Relaxed crystal structures

BaThRh2 (P-6m2), relaxed in r2SCAN:
{"group": "P-6m2", "cell": {"a": 4.355, "c": 6.482}, "sites": [["Ba", "1c", "1/3", "2/3", 0], ["Th", "1f", "2/3", "1/3", 0.5], ["Rh", "2g", 0, 0, 0.2835]]}

AcRh (P63/mmc), relaxed in r2SCAN:
{"group": "P6_3/mmc", "cell": {"a": 4.542, "c": 6.085}, "sites": [["Ac", "2c", "1/3", "2/3", 0.25], ["Rh", "2a", 0, 0, 0]]}

AcRh (P63/mmc), relaxed in PBEsol:
{"group": "P6_3/mmc", "cell": {"a": 4.498, "c": 5.96}, "sites": [["Ac", "2c", "1/3", "2/3", 0.25], ["Rh", "2a", 0, 0, 0]]}

TaRh5Bi2 (I4/mmm), relaxed in r2SCAN:
{"group": "I4/mmm", "cell": {"a": 3.92, "c": 20.484}, "sites": [["Ta", "2a", 0, 0, 0], ["Rh", "2b", 0, 0, 0.5], ["Rh", "8g", 0, 0.5, 0.0897], ["Bi", "4e", 0, 0, 0.1841]]}

KRh6B3 (P-62m), relaxed in r2SCAN:
{"group": "P-62m", "cell": {"a": 4.659, "c": 9.002}, "sites": [["K", "1a", 0, 0, 0], ["Rh", "6i", 0.3348, 0, 0.3335], ["B", "3g", 0.6711, 0, 0.5]]}

AcRh (Cmcm), relaxed in r2SCAN:
{"group": "Cmcm", "cell": {"a": 4.093, "b": 11.866, "c": 4.279}, "sites": [["Ac", "4c", 0, 0.1365, 0.25], ["Rh", "4c", 0, 0.4152, 0.25]]}

AcRh (Pnma), relaxed in r2SCAN:
{"group": "Pnma", "cell": {"a": 7.905, "b": 4.287, "c": 6.135}, "sites": [["Ac", "4c", 0.1776, 0.25, 0.1567], ["Rh", "4c", 0.0536, 0.25, 0.6514]]}

Ac3ThRh4 (Pmm2), relaxed in r2SCAN:
{"group": "Pmm2", "cell": {"a": 4.032, "b": 4.311, "c": 11.572}, "sites": [["Th", "1a", 0, 0, 0.138], ["Ac", "1b", 0, 0.5, 0.8674], ["Ac", "1c", 0.5, 0, 0.6309], ["Ac", "1d", 0.5, 0.5, 0.3597], ["Rh", "1a", 0, 0, 0.3928], ["Rh", "1b", 0, 0.5, 0.5858], ["Rh", "1c", 0.5, 0, 0.93], ["Rh", "1d", 0.5, 0.5, 0.0974]]}

AcThRh2 (Pmmn), relaxed in r2SCAN:
{"group": "Pmmn", "origin": 2, "cell": {"a": 3.985, "b": 4.312, "c": 11.445}, "sites": [["Th", "2a", 0.25, 0.25, 0.1082], ["Ac", "2b", 0.25, 0.75, 0.379], ["Rh", "2a", 0.25, 0.25, 0.8604], ["Rh", "2b", 0.25, 0.75, 0.6811]]}

BaThRh2 (Pmmn), relaxed in r2SCAN:
{"group": "Pmmn", "origin": 2, "cell": {"a": 4.081, "b": 4.546, "c": 11.487}, "sites": [["Th", "2a", 0.25, 0.25, 0.1002], ["Ba", "2b", 0.25, 0.75, 0.3744], ["Rh", "2a", 0.25, 0.25, 0.8721], ["Rh", "2b", 0.25, 0.75, 0.7302]]}

SrThRh2 (Pmmn), relaxed in r2SCAN:
{"group": "Pmmn", "origin": 2, "cell": {"a": 4.041, "b": 4.54, "c": 10.816}, "sites": [["Th", "2a", 0.25, 0.25, 0.1077], ["Sr", "2b", 0.25, 0.75, 0.3849], ["Rh", "2a", 0.25, 0.25, 0.8635], ["Rh", "2b", 0.25, 0.75, 0.7136]]}
